Relaxed crystal structures

Ga3AsS3 (Cm), relaxed in r2SCAN:
{"group": "Cm", "cell": {"a": 12.756, "b": 3.783, "c": 6.636, "beta": 99.29}, "sites": [["Ga", "2a", 0, 0, 0], ["Ga", "2a", 0.2237, 0, 0.7621], ["Ga", "2a", 0.4926, 0, 0.4969], ["As", "2a", 0.418, 0, 0.8096], ["S", "2a", 0.1756, 0, 0.0664], ["S", "2a", 0.6749, 0, 0.5523], ["S", "2a", 0.9311, 0, 0.3077]]}

Tl3AsS3 (R3m), relaxed in r2SCAN:
{"group": "R3m", "cell": {"a": 9.705, "c": 7.124}, "sites": [["Tl", "9b", 0.1308, -0.1308, 0.415], ["As", "3a", 0, 0, -0.019], ["S", "9b", 0.1212, -0.1212, 0.8436]]}

Ca3AsCl3 (Pm-3m), relaxed in r2SCAN:
{"group": "Pm-3m", "cell": {"a": 5.744}, "sites": [["Ca", "3c", 0, 0.5, 0.5], ["As", "1b", 0.5, 0.5, 0.5], ["Cl", "3d", 0.5, 0, 0]]}

Ca3AsBr3 (Pm-3m), relaxed in r2SCAN:
{"group": "Pm-3m", "cell": {"a": 5.923}, "sites": [["Ca", "3c", 0, 0.5, 0.5], ["As", "1b", 0.5, 0.5, 0.5], ["Br", "3d", 0.5, 0, 0]]}

Ba3AsI3 (Pm-3m), relaxed in r2SCAN:
{"group": "Pm-3m", "cell": {"a": 6.897}, "sites": [["Ba", "3c", 0, 0.5, 0.5], ["As", "1b", 0.5, 0.5, 0.5], ["I", "3d", 0.5, 0, 0]]}

Ba3AsI3 (Pmmm), relaxed in r2SCAN:
{"group": "Pmmm", "cell": {"a": 9.71, "b": 4.872, "c": 6.928}, "sites": [["Ba", "1c", 0, 0, 0.5], ["Ba", "2k", 0.2279, 0.5, 0], ["As", "1a", 0, 0, 0], ["I", "2l", 0.259, 0.5, 0.5], ["I", "1b", 0.5, 0, 0]]}

Ra3AsI3 (Pmmm), relaxed in r2SCAN:
{"group": "Pmmm", "cell": {"a": 9.983, "b": 5.023, "c": 7.133}, "sites": [["Ra", "1c", 0, 0, 0.5], ["Ra", "2k", 0.2284, 0.5, 0], ["As", "1a", 0, 0, 0], ["I", "2l", 0.2582, 0.5, 0.5], ["I", "1b", 0.5, 0, 0]]}

Ra3AsAt3 (Pmmm), relaxed in r2SCAN:
{"group": "Pmmm", "cell": {"a": 10.137, "b": 5.044, "c": 7.24}, "sites": [["Ra", "1c", 0, 0, 0.5], ["Ra", "2k", 0.2233, 0.5, 0], ["As", "1a", 0, 0, 0], ["At", "2l", 0.2661, 0.5, 0.5], ["At", "1b", 0.5, 0, 0]]}

Ra3AsAt2I (Pmmm), relaxed in r2SCAN:
{"group": "Pmmm", "cell": {"a": 9.996, "b": 5.016, "c": 7.24}, "sites": [["Ra", "1c", 0, 0, 0.5], ["Ra", "2k", 0.2276, 0.5, 0], ["As", "1a", 0, 0, 0], ["At", "2l", 0.2707, 0.5, 0.5], ["I", "1b", 0.5, 0, 0]]}

RaBa2AsAt3 (Pmmm), relaxed in r2SCAN:
{"group": "Pmmm", "cell": {"a": 9.891, "b": 4.924, "c": 7.102}, "sites": [["Ra", "1c", 0, 0, 0.5], ["Ba", "2k", 0.223, 0.5, 0], ["As", "1a", 0, 0, 0], ["At", "2l", 0.2749, 0.5, 0.5], ["At", "1b", 0.5, 0, 0]]}

Ra2BaAsAt3 (Pmmm), relaxed in r2SCAN:
{"group": "Pmmm", "cell": {"a": 10.144, "b": 5.013, "c": 7.188}, "sites": [["Ba", "1c", 0, 0, 0.5], ["Ra", "2k", 0.2225, 0.5, 0], ["As", "1a", 0, 0, 0], ["At", "2l", 0.2563, 0.5, 0.5], ["At", "1b", 0.5, 0, 0]]}

Ba3AsAt3 (Pmmm), relaxed in r2SCAN:
{"group": "Pmmm", "cell": {"a": 9.873, "b": 4.897, "c": 7.037}, "sites": [["Ba", "1c", 0, 0, 0.5], ["Ba", "2k", 0.2223, 0.5, 0], ["As", "1a", 0, 0, 0], ["At", "2l", 0.2664, 0.5, 0.5], ["At", "1b", 0.5, 0, 0]]}

Ra3AsAtI2 (Pmmm), relaxed in r2SCAN:
{"group": "Pmmm", "cell": {"a": 10.136, "b": 5.051, "c": 7.133}, "sites": [["Ra", "1c", 0, 0, 0.5], ["Ra", "2k", 0.224, 0.5, 0], ["As", "1a", 0, 0, 0], ["I", "2l", 0.253, 0.5, 0.5], ["At", "1b", 0.5, 0, 0]]}

Ba3AsAt3 (I4132), relaxed in r2SCAN:
{"group": "I4_132", "cell": {"a": 13.98}, "sites": [["Ba", "24g", 0.125, 0.1111, 0.3611], ["As", "8a", 0.125, 0.125, 0.125], ["At", "24h", 0.125, 0.3808, 0.8692]]}

Ba3AsAt3 (P21/m), relaxed in r2SCAN:
{"group": "P2_1/m", "cell": {"a": 10.008, "b": 4.947, "c": 13.956, "beta": 93.63}, "sites": [["Ba", "2e", 0.0919, 0.25, 0.8897], ["Ba", "2e", 0.653, 0.25, 0.8674], ["Ba", "2e", 0.1388, 0.25, 0.3623], ["As", "2e", 0.1305, 0.25, 0.1284], ["At", "2e", 0.6277, 0.25, 0.1272], ["At", "2e", 0.1215, 0.25, 0.6268], ["At", "2e", 0.6101, 0.25, 0.614]]}
